Relaxed point defects in P9As2 (C2/c)

Each is one defect in a periodic cell, named by the atoms that it adds and removes. Nearby atoms may have rearranged, and its site needn't be the most stable one. Unless it was free, the lattice is the bulk crystal's, which may come from another functional.

One interstitial As atom (As17P72, charge -1), relaxed in r2SCAN+rVV10:
89
Lattice="0 9.5049 0 9.6837 0 0.0453 -3.3435 0 -21.7164" pbc="T T T"
As -1.171 3.829 -20.953
As 3.755 8.496 -20.85
P 6.231 1.443 -20.708
P 1.303 6.2 -20.745
P 4.099 1.189 -20.15
P -0.817 5.966 -20.115
P 1.533 8.305 -20.125
P 6.403 3.518 -19.959
As 0.45 2.428 -19.628
P -2.303 9.475 -19.554
P 2.517 5.024 -19.266
As 5.014 7.203 -19.063
P -0.808 1.002 -18.251
P 4.224 0.795 -18.006
P 1.043 4.004 -17.976
P -0.675 5.372 -18.003
P 1.779 8.179 -17.937
P 3.192 6.495 -17.751
P 5.971 8.965 -17.848
P 6.473 3.705 -17.749
P 4.461 2.882 -17.421
P -0.242 7.45 -17.439
As -1.757 2.28 -16.665
P 4.767 2.931 -15.259
P -0.03 7.76 -15.283
P 1.362 1.866 -14.759
P -1.065 4.477 -14.752
P 6.255 6.647 -14.733
P -2.061 8.385 -14.716
P 3.652 9.071 -14.699
P 5.37 0.929 -14.634
P 2.765 3.556 -14.641
P 0.659 5.826 -14.561
As -0.364 2.697 -13.399
P 2.148 0.385 -13.284
P 7.104 5.216 -13.263
As 4.519 7.377 -13.337
P 5.482 1.39 -12.487
P 3.149 3.689 -12.479
P -1.659 8.532 -12.548
P 0.709 6.202 -12.398
P 3.373 1.584 -11.814
P -1.422 6.453 -11.82
As 0.975 3.987 -11.671
As 5.851 8.746 -11.667
As 0.428 0.927 -10.031
As 5.244 5.67 -10
P 7.664 3.305 -9.849
P 2.826 8.043 -9.847
P 7.912 1.186 -9.245
P 5.539 3.48 -9.236
P 3.054 5.925 -9.23
P 0.698 8.242 -9.249
As 1.701 2.247 -8.265
P -0.864 4.483 -8.348
P 3.982 9.226 -8.31
As 6.53 6.989 -8.24
P 8.26 1.249 -7.082
P 5.594 3.833 -7.069
P 3.414 6 -7.066
P 0.754 8.605 -7.081
P 2.454 0.501 -6.906
P -0.071 2.975 -6.916
P 7.293 5.242 -6.892
P 4.773 7.723 -6.874
P 6.241 1.822 -6.496
P 1.393 6.598 -6.496
P 6.561 1.794 -4.347
P 1.682 6.579 -4.342
P 3.178 2.93 -3.88
P 5.505 5.207 -3.855
P 0.593 0.488 -3.817
P 7.97 7.752 -3.813
P 4.557 1.218 -3.745
P 7.189 3.783 -3.743
P -0.337 6.05 -3.747
P 2.268 8.573 -3.7
As 1.449 2.193 -2.469
P 4.006 4.406 -2.449
As 6.261 6.912 -2.449
P 8.778 9.214 -2.346
P 4.946 1.091 -1.597
P 7.303 3.391 -1.588
P 0.067 5.892 -1.603
P 2.395 8.166 -1.554
P 5.192 3.198 -0.965
P 0.275 7.986 -0.919
As 2.767 0.835 -0.777
As 7.592 5.558 -0.757

One interstitial As atom (As17P72, charge -3), loosely relaxed in r2SCAN+rVV10:
89
Lattice="0 9.5049 0 9.6837 0 0.0453 -3.3435 0 -21.7164" pbc="T T T"
As 1.849 3.445 -21.045
As -0.721 3.792 -20.941
As 3.74 8.575 -20.764
P 6.241 1.563 -20.641
P 1.414 6.392 -20.64
P 4.115 1.298 -20.237
P -0.699 6.021 -20.179
P 6.292 3.676 -20.118
P 1.527 8.541 -20.028
P 2.598 5.312 -19.089
P -2.377 0.48 -19.029
As 0.165 2.525 -18.972
As 4.962 7.405 -18.872
P 3.993 1.045 -18.064
P 6.478 3.672 -17.965
P -0.682 5.608 -18.023
P 1.081 4.355 -17.776
P 1.691 8.478 -17.826
P 5.707 9.25 -17.669
P -1.791 2.038 -17.576
P 3.133 6.814 -17.529
P 4.491 3.049 -17.369
P -0.288 7.663 -17.367
P 4.799 2.984 -15.205
P -0.013 7.712 -15.207
P 1.437 1.857 -14.736
P -1.078 4.324 -14.746
P 6.288 6.614 -14.739
P 3.767 9.106 -14.729
P 5.465 0.999 -14.569
P 2.804 3.576 -14.563
P 0.619 5.725 -14.571
P -2.025 8.329 -14.61
As -0.325 2.586 -13.373
As 4.528 7.357 -13.379
P 2.247 0.357 -13.306
P 7.077 5.111 -13.299
P 5.522 1.371 -12.408
P 3.161 3.657 -12.403
P 0.676 6.101 -12.409
P -1.675 8.413 -12.445
P 3.406 1.545 -11.77
P -1.452 6.301 -11.808
As 0.969 3.911 -11.626
As 5.817 8.682 -11.629
As 0.443 0.851 -10.004
As 5.233 5.612 -9.962
P 7.703 3.237 -9.846
P 2.831 7.937 -9.805
P 7.923 1.124 -9.217
P 5.579 3.415 -9.222
P 3.046 5.826 -9.16
P 0.695 8.15 -9.247
P -0.821 4.417 -8.354
As 1.717 2.13 -8.232
As 6.524 6.929 -8.23
P 3.961 9.122 -8.249
P 5.647 3.758 -7.063
P 0.707 8.473 -7.078
P 8.257 1.202 -7.048
P 3.386 5.907 -6.987
P 2.403 0.356 -6.851
P -0.053 2.91 -6.9
P 7.336 5.178 -6.896
P 4.769 7.619 -6.823
P 6.245 1.749 -6.425
P 1.361 6.502 -6.402
P 6.498 1.821 -4.283
P 1.605 6.641 -4.244
P 3.157 2.694 -4.082
P 4.457 0.905 -3.961
P 7.436 3.858 -3.966
P 5.666 5.183 -4.005
P 0.52 0.521 -3.826
P 7.919 7.718 -3.805
P 2.268 8.687 -3.774
P -0.421 5.978 -3.746
P 4.108 4.207 -2.798
As 1.445 2.238 -2.558
As 6.201 6.857 -2.488
P 8.73 9.189 -2.379
P 4.837 0.831 -1.823
P 7.531 3.439 -1.838
P 0.008 5.89 -1.603
P 2.35 8.227 -1.629
P 5.391 2.944 -1.523
P 0.269 7.97 -0.986
As 2.745 0.881 -0.855
As 7.524 5.496 -0.794

One interstitial P atom (As16P73, charge +1), loosely relaxed in r2SCAN+rVV10:
89
Lattice="0 9.5049 0 9.6837 0 0.0453 -3.3435 0 -21.7164" pbc="T T T"
As 3.606 8.577 -21.1
As -1.334 3.925 -20.941
P 1.125 6.215 -20.881
P 6.03 1.508 -20.845
P 3.898 1.277 -20.35
P 1.397 8.326 -20.337
P 6.154 3.607 -20.155
P -0.976 6.107 -20.182
P 2.324 5.021 -19.351
As 4.938 7.235 -19.398
P -2.508 0.306 -19.327
As -0.03 2.575 -19.245
P 4.061 0.85 -18.198
P 1.813 8.112 -18.19
P 6.484 3.465 -17.993
P -0.822 5.726 -18.028
P -1.769 1.795 -17.856
P 0.836 4.283 -17.886
P 3.259 6.453 -17.948
P 5.701 8.896 -17.926
P 4.468 2.863 -17.379
P -0.205 7.726 -17.379
P 2.184 0.493 -17.276
P 4.794 2.825 -15.225
P 0.149 7.708 -15.226
P -0.907 4.292 -14.701
P 6.434 6.632 -14.708
P 5.491 0.846 -14.604
P 2.798 3.431 -14.567
P 0.81 5.702 -14.621
P -1.872 8.365 -14.645
P 3.803 8.929 -14.587
P 1.413 1.723 -14.52
P 7.267 5.149 -13.291
As -0.237 2.651 -13.167
As 4.75 7.303 -13.22
P 2.347 0.267 -13.129
P 5.68 1.36 -12.461
P 0.895 6.156 -12.46
P -1.462 8.47 -12.481
P 3.314 3.64 -12.439
P -1.226 6.361 -11.832
P 3.59 1.55 -11.735
As 1.172 4.017 -11.566
As 6.063 8.731 -11.585
As 0.509 0.939 -9.961
As 5.347 5.665 -9.923
P 7.749 3.287 -9.767
P 2.936 8.033 -9.792
P 7.992 1.167 -9.17
P 5.616 3.466 -9.19
P 3.147 5.913 -9.184
P 0.793 8.235 -9.247
P -0.797 4.461 -8.252
As 1.762 2.227 -8.163
P 4.059 9.204 -8.221
As 6.591 6.964 -8.121
P 0.798 8.57 -7.076
P 8.316 1.218 -6.996
P 5.639 3.804 -7.02
P 3.457 5.962 -7.008
P 2.501 0.454 -6.838
P -0.018 2.947 -6.818
P 7.342 5.196 -6.801
P 4.812 7.687 -6.779
P 1.42 6.565 -6.472
P 6.281 1.797 -6.437
P 6.538 1.794 -4.278
P 1.657 6.589 -4.309
P 0.545 0.495 -3.887
P 3.133 2.95 -3.946
P 5.441 5.2 -3.89
P 7.93 7.764 -3.884
P 4.51 1.242 -3.72
P 7.126 3.794 -3.66
P -0.376 6.061 -3.75
P 2.228 8.598 -3.693
As 1.353 2.251 -2.59
As 6.169 6.968 -2.56
P 3.89 4.458 -2.504
P 8.701 9.256 -2.424
P -0.044 5.947 -1.586
P 4.805 1.176 -1.55
P 7.148 3.465 -1.499
P 2.296 8.252 -1.533
P 0.167 8.058 -0.953
P 5.008 3.29 -0.939
As 2.603 0.948 -0.816
As 7.446 5.672 -0.801

One interstitial P atom (As16P73, charge +3), loosely relaxed in r2SCAN+rVV10:
89
Lattice="0 9.5049 0 9.6837 0 0.0453 -3.3435 0 -21.7164" pbc="T T T"
As 3.732 8.544 -21.012
As -1.227 3.892 -20.907
P 1.246 6.245 -20.768
P 6.053 1.495 -20.725
P 3.944 1.2 -20.137
P 6.254 3.605 -20.081
P -0.872 6.082 -20.116
P 1.58 8.329 -20.12
As 5.116 7.164 -19.403
P -2.346 0.311 -19.307
P 2.424 4.923 -19.339
As 0.059 2.556 -19.16
P 4.344 0.743 -18.009
P -0.723 5.689 -17.964
P 2.043 7.88 -17.998
P 6.596 3.473 -17.923
P 3.497 6.249 -17.924
P 5.961 8.778 -17.897
P -1.674 1.783 -17.777
P 0.944 4.256 -17.82
P 4.564 2.854 -17.357
P -0.056 7.693 -17.341
P 2.612 0.153 -16.788
P 4.77 3.053 -15.197
P 0.151 7.75 -15.177
P 6.472 6.687 -14.926
P -0.983 4.339 -14.732
P -1.896 8.445 -14.686
P 3.792 9.254 -14.709
P 5.555 1.085 -14.635
P 1.307 1.891 -14.604
P 2.738 3.58 -14.58
P 0.735 5.749 -14.541
As 4.608 7.287 -13.632
P 7.14 5.206 -13.394
P 2.215 0.402 -13.237
As -0.331 2.712 -13.177
P 5.56 1.348 -12.454
P -1.647 8.467 -12.487
P 3.216 3.731 -12.441
P 0.748 6.193 -12.393
P -1.405 6.363 -11.856
P 3.45 1.617 -11.79
As 5.805 8.614 -11.767
As 1.07 4.043 -11.528
As 0.423 0.879 -9.981
As 5.283 5.644 -9.966
P 7.678 3.251 -9.794
P 2.852 8.016 -9.829
P 7.899 1.123 -9.208
P 5.544 3.444 -9.222
P 3.086 5.895 -9.23
P 0.715 8.188 -9.243
P -0.86 4.415 -8.277
P 4.002 9.185 -8.276
As 1.682 2.187 -8.198
As 6.543 6.94 -8.175
P 3.417 5.942 -7.058
P 0.755 8.54 -7.071
P 8.229 1.159 -7.025
P 5.568 3.779 -7.04
P 2.457 0.43 -6.876
P -0.101 2.886 -6.849
P 7.275 5.169 -6.84
P 4.767 7.668 -6.836
P 1.396 6.534 -6.473
P 6.207 1.773 -6.434
P 6.528 1.78 -4.273
P 1.735 6.545 -4.32
P 0.616 0.459 -3.889
P 3.129 2.975 -3.871
P 5.44 5.204 -3.852
P 8.027 7.671 -3.903
P -0.277 5.971 -3.719
P 2.307 8.563 -3.693
P 4.505 1.282 -3.63
P 7.113 3.789 -3.637
As 1.349 2.223 -2.551
As 6.242 6.969 -2.565
P 8.773 9.186 -2.453
P 3.892 4.499 -2.432
P 4.822 1.203 -1.463
P 7.166 3.456 -1.467
P 0.038 5.891 -1.55
P 2.378 8.217 -1.522
P 0.245 8.015 -0.961
P 5.025 3.333 -0.88
As 2.615 0.921 -0.785
As 7.511 5.663 -0.8

One interstitial P atom (As16P73, charge -1), loosely relaxed in r2SCAN+rVV10:
89
Lattice="0 9.5049 0 9.6837 0 0.0453 -3.3435 0 -21.7164" pbc="T T T"
As -1.166 4.046 -20.986
P 6.198 1.58 -20.94
As 3.639 8.683 -20.923
P 1.205 6.452 -20.731
P 4.067 1.398 -20.329
P 6.331 3.678 -20.237
P -0.924 6.227 -20.181
P 1.47 8.537 -20.046
P -2.36 0.377 -19.476
As 0.12 2.697 -19.268
P 2.355 5.21 -19.247
As 4.953 7.357 -19.203
P 4.088 1.008 -18.18
P 6.66 3.532 -18.075
P -1.627 1.838 -17.983
P -0.863 5.836 -18.027
P 5.815 9.123 -17.952
P 0.83 4.421 -17.87
P 1.835 8.377 -17.87
P 3.211 6.653 -17.782
P 4.627 3.016 -17.469
P -0.222 7.805 -17.367
P 4.162 9.22 -15.707
P 4.9 3.018 -15.303
P -0.079 7.676 -15.204
P 5.719 1.008 -14.85
P 1.543 1.48 -14.803
P -0.997 4.252 -14.837
P 2.818 3.283 -14.691
P 0.693 5.671 -14.683
P 6.162 6.438 -14.653
P -2.123 8.157 -14.625
P 3.099 8.175 -14.211
As -0.25 2.457 -13.529
P 7.166 4.93 -13.333
P 2.032 0.209 -13.015
As 4.627 6.958 -12.91
P 5.591 1.231 -12.641
P 3.223 3.484 -12.54
P 0.754 5.983 -12.489
P -1.615 8.282 -12.49
P 3.517 1.406 -11.864
P -1.367 6.157 -11.863
As 1.028 3.769 -11.775
As 5.926 8.656 -11.62
As 0.504 0.88 -9.989
As 5.346 5.619 -9.918
P 7.754 3.23 -9.81
P 2.911 7.969 -9.803
P 7.997 1.124 -9.174
P 5.635 3.421 -9.189
P 3.141 5.857 -9.165
P 0.779 8.185 -9.227
P -0.771 4.434 -8.324
P 4.065 9.17 -8.267
As 1.791 2.197 -8.229
As 6.62 6.944 -8.16
P 0.823 8.557 -7.062
P 8.358 1.215 -7.013
P 5.69 3.787 -7.028
P 3.489 5.948 -6.991
P 2.527 0.444 -6.873
P 0.028 2.945 -6.878
P 7.398 5.181 -6.844
P 4.846 7.676 -6.813
P 6.336 1.789 -6.437
P 1.461 6.568 -6.433
P 6.623 1.818 -4.289
P 1.702 6.651 -4.271
P 3.236 2.962 -3.952
P 5.567 5.237 -3.901
P 0.571 0.577 -3.826
P 7.974 7.852 -3.816
P 4.606 1.243 -3.738
P 7.258 3.817 -3.715
P -0.335 6.152 -3.697
P 2.246 8.674 -3.661
As 1.469 2.31 -2.545
P 4.041 4.453 -2.524
As 6.242 6.981 -2.501
P 8.738 9.338 -2.344
P 4.93 1.17 -1.576
P 7.307 3.478 -1.554
P 0.025 6.024 -1.546
P 2.347 8.311 -1.506
P 5.182 3.279 -0.974
P 0.219 8.134 -0.893
As 2.734 0.997 -0.787
As 7.532 5.669 -0.753

One interstitial P atom (As16P73, charge -3), loosely relaxed in r2SCAN+rVV10:
89
Lattice="0 9.5049 0 9.6837 0 0.0453 -3.3435 0 -21.7164" pbc="T T T"
As -1.102 3.946 -21.183
As 3.554 8.518 -21.143
P 6.012 1.564 -20.923
P 3.88 1.21 -20.477
P 6.377 3.69 -20.475
P 0.865 6.639 -20.462
P 1.144 8.666 -19.592
As 0.07 2.532 -19.483
P -1.167 6.528 -19.503
As 5.033 7.3 -19.532
P -2.573 0.482 -19.352
P 2.204 5.251 -19.326
P 3.829 0.872 -18.291
P 6.665 3.786 -18.285
P -0.709 8.318 -18.181
P 5.574 9.046 -18.063
P -1.716 2.034 -18.046
P 0.868 4.13 -17.976
P 3.42 6.534 -18
P 4.678 2.886 -17.746
P -0.935 5.309 -17.662
P 2.305 8.381 -17.722
P 0.575 6.988 -16.983
P 4.995 2.864 -15.594
P 5.667 0.884 -14.854
P 0.369 7.675 -14.94
P 1.653 1.716 -14.844
P 3.01 3.45 -14.838
P 6.577 6.555 -14.827
P 3.976 8.978 -14.846
P -0.71 4.3 -14.742
P -1.712 8.244 -14.594
P 0.942 5.701 -14.28
As 4.787 7.27 -13.479
P 2.521 0.284 -13.376
As -0.049 2.488 -13.424
P 7.302 4.995 -13.411
P 5.83 1.319 -12.688
P 3.417 3.629 -12.654
P -1.477 8.27 -12.417
P 0.787 5.915 -12.129
P 3.747 1.552 -11.971
P -1.401 6.134 -11.765
As 5.991 8.677 -11.751
As 1.291 3.682 -11.637
As 0.406 0.822 -9.967
As 5.223 5.65 -9.977
P 7.701 3.231 -9.819
P 2.804 7.962 -9.787
P 7.894 1.12 -9.165
P 5.563 3.448 -9.245
P 0.674 8.151 -9.173
P 3.046 5.85 -9.141
P -0.855 4.416 -8.309
As 1.668 2.148 -8.195
As 6.502 6.946 -8.2
P 3.941 9.158 -8.249
P 5.589 3.799 -7.081
P 8.212 1.198 -6.992
P 3.389 5.946 -6.973
P 0.72 8.52 -7.018
P -0.097 2.915 -6.853
P 7.289 5.194 -6.863
P 2.419 0.414 -6.824
P 4.756 7.671 -6.809
P 6.184 1.804 -6.433
P 1.355 6.529 -6.403
P 6.409 1.864 -4.267
P 1.602 6.616 -4.244
P 0.545 0.57 -3.819
P 3.042 3.118 -3.808
P 5.415 5.322 -3.837
P 7.9 7.862 -3.756
P 4.374 1.382 -3.668
P 7.076 3.863 -3.727
P -0.439 6.136 -3.654
P 2.219 8.625 -3.701
As 1.328 2.313 -2.411
P 3.917 4.578 -2.392
As 6.163 7.041 -2.409
P 8.725 9.335 -2.319
P 7.2 3.496 -1.567
P 4.787 1.247 -1.522
P -0.018 6.02 -1.517
P 2.336 8.28 -1.546
P 5.085 3.348 -0.919
P 0.223 8.128 -0.88
As 2.601 1.002 -0.706
As 7.475 5.687 -0.732

One interstitial P atom (As16P73, charge -2, atomic moments summing to 0.4 μB), loosely relaxed in r2SCAN+rVV10:
89
Lattice="0 9.5049 0 9.6837 0 0.0453 -3.3435 0 -21.7164" pbc="T T T"
As -1.235 3.941 -21.16
As 3.501 8.661 -20.982
P 5.878 1.591 -20.896
P 0.959 6.544 -20.542
P 6.259 3.695 -20.431
P 3.777 1.355 -20.293
P 1.45 8.526 -19.766
As -0.01 2.497 -19.538
P 2.325 5.115 -19.483
P -1.068 6.583 -19.471
P -2.657 0.484 -19.389
As 5.049 7.363 -19.444
P 6.589 3.72 -18.264
P 3.849 1.008 -18.128
P -1.755 1.994 -18.055
P 1.017 4.033 -18.073
P -0.957 8.315 -18.106
P 3.474 6.339 -18.033
P 5.558 9.111 -17.967
P -0.688 5.325 -17.671
P 2.258 8.109 -17.728
P 4.614 2.992 -17.556
P 0.435 7.121 -16.987
P 4.998 2.954 -15.396
P 0.368 7.709 -14.902
P 1.632 1.769 -14.763
P 6.567 6.597 -14.814
P 3.965 9.058 -14.783
P 5.663 0.96 -14.713
P 2.99 3.509 -14.693
P -0.745 4.329 -14.707
P -1.725 8.304 -14.611
P 0.934 5.72 -14.287
As 4.782 7.314 -13.46
As -0.102 2.526 -13.373
P 7.287 5.058 -13.372
P 2.488 0.317 -13.309
P 5.776 1.359 -12.543
P 3.374 3.654 -12.511
P -1.478 8.347 -12.423
P 0.801 5.98 -12.134
P 3.675 1.56 -11.854
P -1.383 6.215 -11.762
As 5.994 8.683 -11.707
As 1.211 3.747 -11.582
As 0.426 0.839 -9.984
As 5.279 5.631 -9.986
P 7.711 3.22 -9.817
P 2.857 7.978 -9.841
P 7.91 1.107 -9.168
P 5.575 3.429 -9.236
P 3.091 5.86 -9.199
P 0.723 8.157 -9.227
P -0.83 4.413 -8.325
P 3.994 9.174 -8.306
As 1.705 2.168 -8.234
As 6.563 6.956 -8.233
P 5.618 3.804 -7.077
P 0.768 8.527 -7.073
P 8.251 1.198 -6.996
P 3.44 5.957 -7.039
P 2.469 0.425 -6.883
P -0.055 2.919 -6.874
P 7.319 5.204 -6.883
P 4.804 7.686 -6.865
P 1.405 6.527 -6.479
P 6.216 1.804 -6.445
P 6.407 1.847 -4.273
P 1.657 6.57 -4.323
P 0.579 0.495 -3.898
P 7.949 7.741 -3.902
P 3.009 3.105 -3.819
P 5.364 5.285 -3.845
P -0.37 6.02 -3.776
P 4.359 1.382 -3.688
P 7.028 3.85 -3.694
P 2.26 8.571 -3.741
As 1.279 2.26 -2.471
As 6.197 7.012 -2.52
P 8.748 9.217 -2.46
P 3.846 4.581 -2.389
P -0.006 5.919 -1.622
P 2.344 8.224 -1.588
P 4.739 1.256 -1.532
P 7.12 3.491 -1.54
P 0.234 8.02 -0.993
P 4.995 3.357 -0.901
As 7.491 5.673 -0.788
As 2.552 0.963 -0.75

P in place of one As atom (As31P145, charge -2), relaxed in r2SCAN+rVV10:
176
Lattice="-9.6837 9.5049 -0.0453 -9.6837 -9.5049 -0.0453 3.3435 0 21.7164" pbc="T T T"
As -12.377 -0.852 0.749
As -7.534 -5.61 0.778
As -2.68 -0.882 0.82
As -7.528 3.884 0.764
P -9.965 -7.99 0.901
P -14.795 -3.239 0.879
P -5.129 -3.218 0.919
P -9.966 1.523 0.897
P -9.73 -5.875 1.535
P -7.256 -3.394 1.545
P -14.572 -1.121 1.506
P -4.911 -1.104 1.539
P -2.413 1.346 1.541
P -12.094 1.359 1.513
P -9.733 3.636 1.523
P -7.24 6.084 1.524
P -13.649 -4.435 2.41
P -18.517 0.299 2.376
P -8.815 0.324 2.425
P -13.641 5.106 2.397
As -11.107 -2.202 2.485
As -15.945 2.549 2.467
As -6.263 2.556 2.517
P -11.213 7.413 2.524
P -9.368 -5.974 3.694
P -7.184 -3.785 3.701
P -14.214 -1.216 3.667
P -4.569 -1.178 3.702
P -12.03 0.97 3.671
P -2.363 0.988 3.707
P -9.382 3.542 3.685
P -7.179 5.72 3.691
P -10.34 -0.446 3.835
P -8.032 -7.718 3.879
P -5.482 -5.183 3.862
P -12.86 -2.947 3.857
P -3.155 -2.873 3.86
P -0.713 -0.486 3.851
P -8.026 1.812 3.873
P -5.492 4.305 3.868
P -16.24 -1.778 4.243
P -11.396 -6.524 4.268
P -6.573 -1.775 4.298
P -11.402 2.975 4.269
P -11.117 -6.523 6.427
P -15.957 -1.77 6.402
P -11.112 2.984 6.429
P -6.27 -1.761 6.459
P -14.493 1.832 6.832
P -7.341 -5.177 6.89
P -9.65 -2.918 6.859
P -12.186 -0.428 6.872
P -2.506 -0.431 6.915
P -4.814 1.824 6.882
P -7.344 4.317 6.892
P -9.655 6.575 6.851
P -10.5 0.984 7.046
P -13.129 3.552 7.019
P -8.293 8.295 7.036
P -5.658 -3.763 7.069
P -8.288 -1.2 7.051
P -0.821 0.981 7.086
P -3.452 3.543 7.063
P -5.66 5.733 7.062
As -6.567 -6.927 8.236
As -11.41 -2.176 8.22
As -6.569 2.572 8.245
P -8.869 -4.417 8.299
As -1.727 -2.182 8.258
P -13.715 0.338 8.278
P -4.029 0.334 8.331
P -8.872 5.085 8.301
P -5.597 -3.409 9.234
P -7.946 -1.117 9.213
P -10.438 1.343 9.21
P -0.751 1.345 9.25
P -12.788 3.638 9.183
P -3.106 3.638 9.227
P -5.595 6.096 9.225
P -7.95 8.387 9.2
P -7.723 -3.23 9.837
P -12.565 1.527 9.812
P -7.724 6.277 9.83
P -2.877 1.526 9.856
As -5.297 -5.609 9.995
As -10.142 -0.853 9.975
As -0.46 -0.857 10.011
As -5.3 3.9 9.993
As -10.73 -3.89 11.634
As -15.575 0.861 11.614
As -10.731 5.604 11.642
As -5.888 0.856 11.665
P -8.307 -6.272 11.794
P -13.149 -1.518 11.771
P -3.466 -1.528 11.82
P -8.308 3.227 11.801
P -8.087 -8.384 12.422
P -10.433 -6.089 12.396
P -12.925 -3.63 12.398
P -15.276 -1.338 12.373
P -5.592 -1.345 12.425
P -8.082 1.116 12.431
P -10.436 3.406 12.408
P -3.242 -3.638 12.452
P -7.156 -5.085 13.328
P -11.999 -0.331 13.305
P -2.316 -0.333 13.347
P -7.159 4.421 13.328
As -9.458 -2.571 13.391
As -14.301 2.182 13.367
As -4.618 2.184 13.413
As -9.459 6.934 13.387
P -15.214 -0.979 14.536
P -7.743 -8.298 14.585
P -10.371 -5.732 14.56
P -12.584 -3.543 14.562
P -2.895 -3.543 14.616
P -5.527 -0.98 14.588
P -7.736 1.21 14.595
P -10.369 3.771 14.571
P -8.685 -4.321 14.736
P -11.218 -1.827 14.749
P -13.527 0.432 14.712
P -8.685 5.187 14.739
P -6.378 -6.581 14.772
P -1.532 -1.823 14.794
P -3.842 0.433 14.758
P -6.374 2.93 14.775
P -4.914 -2.979 15.206
P -9.756 1.77 15.188
P -0.078 1.773 15.22
P -4.918 6.526 15.197
P -9.473 1.781 17.348
P -4.631 -2.969 17.365
P 0.215 1.783 17.383
P -4.627 6.541 17.359
P -8.012 -1.8 17.749
P -12.85 2.956 17.73
P -10.532 -4.302 17.77
P -15.376 0.451 17.755
P -5.695 0.452 17.787
P -3.161 2.942 17.78
P -10.534 5.21 17.77
P -8.003 7.693 17.766
P -8.843 -5.717 17.935
P -6.656 -3.532 17.942
P -13.685 -0.962 17.918
P -11.498 1.221 17.927
P -8.848 3.79 17.943
P -6.643 5.967 17.948
P -4.007 -0.963 17.964
P -1.804 1.215 17.968
As -4.917 -7.299 19.147
As -9.765 -2.545 19.118
As -4.923 2.197 19.139
P -2.38 -5.062 19.225
As -0.082 -2.552 19.173
P -7.223 -0.315 19.199
P -2.373 4.433 19.225
P 2.471 -0.323 19.257
P -8.779 -6.104 20.095
P -6.302 -3.624 20.104
P -13.619 -1.355 20.076
P -3.946 -1.328 20.13
P -11.147 1.133 20.089
P -1.45 1.123 20.13
P -8.788 3.43 20.108
P -6.285 5.872 20.109
P -6.077 -1.508 20.73
P -10.919 3.25 20.712
P -6.059 7.984 20.74
As -13.341 0.861 20.847
P -1.221 3.236 20.754
As -8.497 -3.89 20.859
As -3.657 0.872 20.889
As -8.492 5.627 20.874
